Relaxed point defects in BiGaB2O6 (R-3)

Each is one defect in a periodic cell, named by the atoms that it adds and removes. Nearby atoms may have rearranged, and its site needn't be the most stable one. Unless it was free, the lattice is the bulk crystal's, which may come from another functional.

Be in place of one B atom (B15BeBi8Ga8O48, charge -1), loosely relaxed in r2SCAN:
80
Lattice="-4.8307 -8.3671 0 -9.6615 0 0 -4.8307 -2.789 -10.4873" pbc="T T T"
Bi -14.487 -2.794 -10.474
O -11.249 -8.671 -9.055
O -6.186 -5.405 -9.052
O -11.549 -2.657 -9.05
B -16.916 -9.756 -8.993
B -12.075 -9.771 -8.993
O -13.442 -9.59 -9.043
O -8.621 -9.587 -9.021
O -16.076 -8.664 -9.044
O -9.165 -6.866 -9.04
O -13.953 -6.848 -9.042
B -14.481 -5.574 -8.991
B -9.66 -5.579 -8.988
O -11.02 -5.365 -9.04
O -13.652 -4.475 -9.018
O -8.794 -4.508 -9.043
O -6.707 -2.673 -9.023
Ga -14.492 -8.367 -7.879
Ga -9.706 -8.373 -7.838
Ga -7.217 -4.218 -7.84
Ga -12.058 -4.144 -7.836
B -7.277 -7.009 -6.764
B -12.091 -6.928 -6.762
B -9.615 -2.799 -6.765
O -14.989 -9.898 -6.73
O -8.099 -8.105 -6.722
O -12.915 -8.032 -6.727
O -15.57 -7.171 -6.728
O -10.724 -7.077 -6.722
O -7.83 -5.75 -6.722
O -12.63 -5.668 -6.721
O -10.425 -3.909 -6.721
O -8.255 -2.962 -6.725
Be -4.83 -2.788 -6.742
O -10.275 -9.764 -6.645
O -5.727 -4.016 -6.645
O -12.979 -2.953 -6.644
Bi -12.033 -9.729 -5.297
Bi -4.877 -5.556 -5.293
Bi -12.065 -1.454 -5.292
Bi -9.665 -5.577 -5.227
O -10.995 -8.184 -3.791
O -8.799 -7.28 -3.784
O -11.56 -5.473 -3.786
O -6.739 -5.432 -3.79
O -8.62 -3.982 -3.785
O -3.795 -4.022 -3.783
O -11.248 -3.119 -3.793
O -6.413 -3.069 -3.782
O -4.28 -1.28 -3.783
B -14.49 -8.367 -3.692
B -9.633 -8.374 -3.746
O -6.183 -8.147 -3.741
O -13.623 -7.303 -3.745
B -12.094 -4.204 -3.747
B -7.255 -4.156 -3.745
O -9.173 -1.284 -3.743
Ga -12.077 -6.987 -2.629
Ga -7.23 -6.966 -2.624
Ga -9.674 -2.778 -2.625
Ga -4.831 -2.792 -2.646
O -10.493 -6.674 -1.457
O -8.294 -5.752 -1.457
B -9.66 -5.578 -1.5
B -4.82 -5.575 -1.489
O -10.193 -4.307 -1.457
O -5.338 -4.297 -1.456
O -3.271 -2.475 -1.457
O -5.88 -1.596 -1.459
B -7.245 -1.404 -1.492
B -2.423 -1.389 -1.49
O -12.575 -8.492 -1.43
O -7.77 -8.479 -1.436
O -5.675 -6.649 -1.424
O -13.119 -5.767 -1.436
O -8.093 -2.487 -1.436
O -10.727 -1.592 -1.429
Bi -7.231 -4.175 -0.003
Bi -2.424 -4.173 -0.004
Bi -4.839 -0.016 0.001

Be in place of one B atom (B15BeBi8Ga8O48, charge +1), loosely relaxed in r2SCAN:
80
Lattice="-4.8307 -8.3671 0 -9.6615 0 0 -4.8307 -2.789 -10.4873" pbc="T T T"
O -8.511 -9.485 -9.203
B -16.838 -9.781 -9.052
O -15.909 -8.755 -9.102
O -9.093 -6.813 -9.085
B -9.678 -5.577 -9.054
O -11.059 -5.469 -9.141
O -11.58 -2.73 -9.086
O -13.303 -9.6 -8.989
O -11.12 -8.697 -8.996
O -13.957 -6.728 -9.003
O -6.288 -5.397 -9.034
O -8.921 -4.43 -8.994
B -14.593 -5.514 -8.862
B -11.948 -9.781 -8.831
O -13.886 -4.312 -8.609
O -6.539 -2.67 -8.641
Ga -12.029 -4.302 -7.998
Ga -9.533 -8.313 -7.922
Ga -14.434 -8.341 -7.837
Ga -7.427 -4.294 -7.748
Be -5.179 -3.098 -7.482
O -9.886 -9.894 -6.762
O -7.96 -8.167 -6.768
O -15.051 -9.803 -6.698
O -12.858 -8.088 -6.697
O -10.647 -7.171 -6.689
O -15.511 -7.079 -6.718
B -12.024 -6.996 -6.739
B -7.224 -7.018 -6.748
O -7.914 -5.83 -6.695
O -12.548 -5.713 -6.73
O -10.801 -3.739 -6.651
B -9.829 -2.744 -6.713
O -3.865 -2.45 -6.738
O -8.512 -3.095 -6.577
O -5.962 -4.023 -6.539
Bi -4.859 -5.477 -5.295
Bi -9.715 -5.537 -5.242
Bi -7.224 -1.533 -5.208
Bi -2.438 -1.435 -5.199
O -8.854 -7.261 -3.873
B -14.462 -8.391 -3.776
B -9.696 -8.359 -3.775
O -6.181 -8.253 -3.79
O -11.065 -8.216 -3.832
O -13.672 -7.291 -3.767
O -11.58 -5.455 -3.798
O -6.676 -5.474 -3.784
O -3.753 -3.92 -3.785
O -9.065 -1.305 -3.84
B -12.062 -4.165 -3.716
B -7.216 -4.209 -3.683
O -8.575 -4.044 -3.703
O -11.176 -3.112 -3.74
O -6.409 -3.087 -3.689
O -4.306 -1.245 -3.738
Ga -12.108 -6.97 -2.686
Ga -7.244 -7.016 -2.685
Ga -9.619 -2.817 -2.595
Ga -4.793 -2.762 -2.572
B -9.668 -5.617 -1.556
O -12.613 -8.488 -1.451
O -10.532 -6.688 -1.529
O -8.312 -5.857 -1.512
O -13.132 -5.742 -1.514
B -4.821 -5.545 -1.522
O -10.655 -1.574 -1.484
B -2.365 -1.413 -1.483
O -7.706 -8.495 -1.422
O -5.673 -6.646 -1.449
O -10.134 -4.33 -1.428
O -5.369 -4.287 -1.439
O -3.208 -2.494 -1.403
O -5.85 -1.523 -1.419
B -7.215 -1.395 -1.439
O -8.059 -2.479 -1.344
Bi -14.449 -8.267 -0.172
Bi -9.621 -8.284 -0.029
Bi -7.298 -4.304 -0.03
Bi -12.024 -4.238 -0.012

Be in place of one B atom (B15BeBi8Ga8O48, atomic moments summing to 0.9 μB), loosely relaxed in r2SCAN:
80
Lattice="-4.8307 -8.3671 0 -9.6615 0 0 -4.8307 -2.789 -10.4873" pbc="T T T"
Bi -14.489 -2.796 -10.475
Bi -9.667 -2.802 -10.484
O -11.555 -2.66 -9.059
B -16.919 -9.759 -8.986
B -12.074 -9.777 -8.979
O -13.441 -9.603 -9.025
O -8.628 -9.592 -9.017
O -16.082 -8.661 -9.025
O -11.25 -8.675 -9.048
O -13.945 -6.855 -9.01
O -9.166 -6.864 -9.041
B -14.481 -5.581 -8.975
B -9.664 -5.58 -8.979
O -11.029 -5.373 -9.024
O -6.186 -5.415 -9.04
O -13.656 -4.479 -9.007
O -8.801 -4.504 -9.024
O -6.699 -2.679 -8.999
Ga -14.495 -8.379 -7.876
Ga -9.703 -8.366 -7.847
Ga -7.223 -4.228 -7.841
Ga -12.06 -4.146 -7.842
O -14.998 -9.903 -6.726
O -12.919 -8.055 -6.691
O -8.097 -8.108 -6.725
O -15.565 -7.175 -6.685
O -10.73 -7.082 -6.72
B -7.278 -7.01 -6.747
B -12.095 -6.947 -6.729
O -7.833 -5.753 -6.719
O -12.638 -5.682 -6.677
O -10.421 -3.913 -6.721
O -8.251 -2.958 -6.684
B -9.619 -2.798 -6.749
Be -4.827 -2.794 -6.73
O -10.278 -9.762 -6.63
O -5.728 -4.023 -6.626
O -12.981 -2.954 -6.648
Bi -12.033 -9.736 -5.287
Bi -4.878 -5.564 -5.287
Bi -12.076 -1.442 -5.301
Bi -9.658 -5.589 -5.225
B -9.637 -8.383 -3.755
O -11.007 -8.191 -3.818
O -13.625 -7.292 -3.793
O -8.809 -7.286 -3.78
O -11.559 -5.478 -3.782
O -6.727 -5.438 -3.816
B -12.091 -4.211 -3.756
B -7.254 -4.159 -3.765
O -8.615 -3.991 -3.785
O -3.8 -4.029 -3.813
O -11.256 -3.119 -3.791
O -6.413 -3.069 -3.804
O -9.158 -1.28 -3.793
O -4.289 -1.288 -3.784
B -14.493 -8.361 -3.73
O -6.181 -8.158 -3.742
Ga -12.076 -6.98 -2.622
Ga -7.238 -6.979 -2.617
Ga -9.669 -2.788 -2.626
Ga -4.829 -2.788 -2.634
O -12.598 -8.491 -1.462
O -10.491 -6.682 -1.463
O -13.125 -5.761 -1.453
O -8.291 -5.755 -1.461
B -9.659 -5.582 -1.503
B -4.827 -5.578 -1.498
O -10.188 -4.311 -1.452
O -5.353 -4.301 -1.47
O -8.093 -2.489 -1.45
O -3.259 -2.487 -1.468
O -10.717 -1.592 -1.451
O -5.886 -1.585 -1.464
B -7.251 -1.401 -1.505
B -2.417 -1.395 -1.501
O -7.766 -8.488 -1.436
O -5.675 -6.658 -1.432
Bi -7.24 -4.179 -0.001
Bi -2.421 -4.183 -0.002

Be in place of one B atom (B31BeBi16Ga16O96, charge +2, atomic moments summing to 0.9 μB), loosely relaxed in r2SCAN:
160
Lattice="9.6615 -5.578 -5.2437 0 11.1561 -5.2437 9.6615 5.578 5.2437" pbc="T T T"
B 12.117 6.973 -9.046
B 9.542 2.856 -8.882
B 7.366 6.928 -8.794
O 10.261 4.067 -8.678
O 7.976 5.686 -8.606
Ga 9.652 0.062 -7.868
Ga 4.854 8.338 -7.855
Be 9.261 5.06 -7.775
Ga 14.503 8.373 -7.845
O 10.116 6.171 -6.982
O 11.264 8.664 -6.801
O 9.139 -1.48 -6.744
O 11.243 0.355 -6.701
O 8.564 1.223 -6.695
O 11.604 2.713 -6.741
O 13.974 6.87 -6.671
O 6.412 8.597 -6.664
O 16.077 8.709 -6.681
O 8.662 9.423 -6.672
O 13.446 9.585 -6.653
O 8.584 4.344 -6.581
O 11.24 5.512 -6.629
O 6.084 5.356 -6.527
Bi 9.614 2.848 -5.253
Bi 14.479 2.813 -5.259
Bi 7.302 6.873 -5.167
Bi 16.88 6.972 -5.249
Bi 12.162 7.107 -5.095
O 10.758 -3.942 -3.897
O 10.221 -1.195 -3.93
O 5.456 7.089 -3.939
B 4.874 8.362 -3.862
O 3.494 8.488 -3.884
B 9.667 0.067 -3.789
O 8.297 0.173 -3.802
O 13.117 0.199 -3.811
O 5.688 1.061 -3.773
O 7.784 2.897 -3.79
O 12.595 2.945 -3.793
B 12.057 4.21 -3.763
O 10.694 4.396 -3.806
O 15.539 4.395 -3.815
O 3.29 5.301 -3.769
O 12.902 5.312 -3.819
O 10.126 7.064 -3.842
O 15.002 7.115 -3.761
O 0.516 7.234 -3.753
B 9.622 8.348 -3.758
O 8.256 8.532 -3.777
O 17.848 8.548 -3.755
O 10.493 9.414 -3.818
O 5.664 9.475 -3.832
O 2.922 11.247 -3.836
O 12.583 11.242 -3.809
O 7.782 11.28 -3.788
B 12.095 12.528 -3.752
O 8.19 -3.139 -3.672
B 4.837 -0.021 -3.745
B 14.482 0.014 -3.736
O 10.481 1.153 -3.748
B 7.226 4.15 -3.703
B 2.408 4.243 -3.735
B 16.906 4.211 -3.749
O 5.865 4.309 -3.734
O 8.028 5.273 -3.713
B 14.499 8.39 -3.674
O 13.137 8.574 -3.681
O 15.299 9.507 -3.717
B 7.262 12.555 -3.733
O 15.671 12.646 -3.718
Ga 9.801 -2.614 -2.782
Ga 2.526 9.694 -2.706
Ga 7.274 1.357 -2.629
Ga 12.057 1.421 -2.638
Ga 4.858 5.571 -2.619
Ga 9.649 5.571 -2.606
Ga 14.479 5.564 -2.619
Ga 7.226 9.764 -2.629
Ga 12.032 9.771 -2.596
Ga 16.706 9.632 -2.441
O 3.793 -1.541 -1.489
B 7.291 -1.5 -1.482
B 12.085 -1.379 -1.528
O 1.884 -0.104 -1.48
O 11.545 -0.117 -1.481
O 3.978 1.7 -1.494
O 13.642 1.686 -1.476
O 18.483 1.745 -1.478
O 1.366 2.62 -1.492
O 15.84 2.611 -1.464
B 4.852 2.763 -1.51
B 9.655 2.793 -1.493
B 14.474 2.785 -1.526
O 13.93 4.046 -1.491
O 11.229 5.849 -1.464
O 6.412 5.895 -1.463
O 3.812 6.806 -1.504
B 12.061 6.947 -1.497
B 16.857 6.883 -1.46
B 2.443 7.007 -1.532
B 7.247 6.989 -1.498
O 11.517 8.214 -1.468
O 6.697 8.252 -1.47
O 3.993 10.073 -1.498
O 8.779 10.077 -1.458
O 6.186 10.977 -1.478
O 10.975 10.969 -1.5
B 4.826 11.174 -1.518
B 9.613 11.165 -1.523
O 13.891 12.434 -1.46
O 9.124 12.45 -1.451
O 6.809 -0.204 -1.442
O 16.45 -0.075 -1.381
O 8.823 1.694 -1.443
O 6.207 2.523 -1.427
O 11.021 2.62 -1.443
O 4.371 4.054 -1.443
O 9.115 4.061 -1.442
O 16.07 5.75 -1.425
O 8.615 6.813 -1.435
O 13.427 6.772 -1.446
O 16.211 8.098 -1.41
O 13.548 10.073 -1.376
B 14.395 11.153 -1.416
O 11.23 14.28 -1.4
Bi 2.484 4.212 -0.061
Bi 4.91 0.035 -0.049
Bi 9.66 0.002 -0.008
Bi 14.484 0.041 -0.001
Bi 16.914 4.133 -0.004
Bi 7.235 4.172 0.007
Bi 12.07 4.162 -0.013
Bi 9.645 8.395 -0.009
Bi 12.019 12.49 -0.035
Bi 14.412 8.336 0.065
O 12.971 2.435 1.433
O 3.316 2.465 1.421
O 8.102 2.49 1.449
O 15.016 4.274 1.443
O 13.137 5.772 1.432
O 10.491 6.674 1.441
O 10.72 10.069 1.416
O 8.088 10.881 1.443
O 5.899 1.585 1.476
O 10.731 1.585 1.45
O 5.358 4.326 1.503
O 10.19 4.31 1.461
B 9.655 5.579 1.48
O 8.287 5.759 1.458
O 5.656 6.687 1.452
O 7.758 8.509 1.454
O 12.538 8.526 1.46
Ga 9.669 2.782 2.6
Ga 7.217 6.992 2.587
Ga 12.085 6.993 2.572
B 12.098 4.188 3.745
B 9.679 8.425 3.7
O 8.633 4.021 3.757
B 7.259 4.209 3.758
Bi 9.691 5.675 4.983
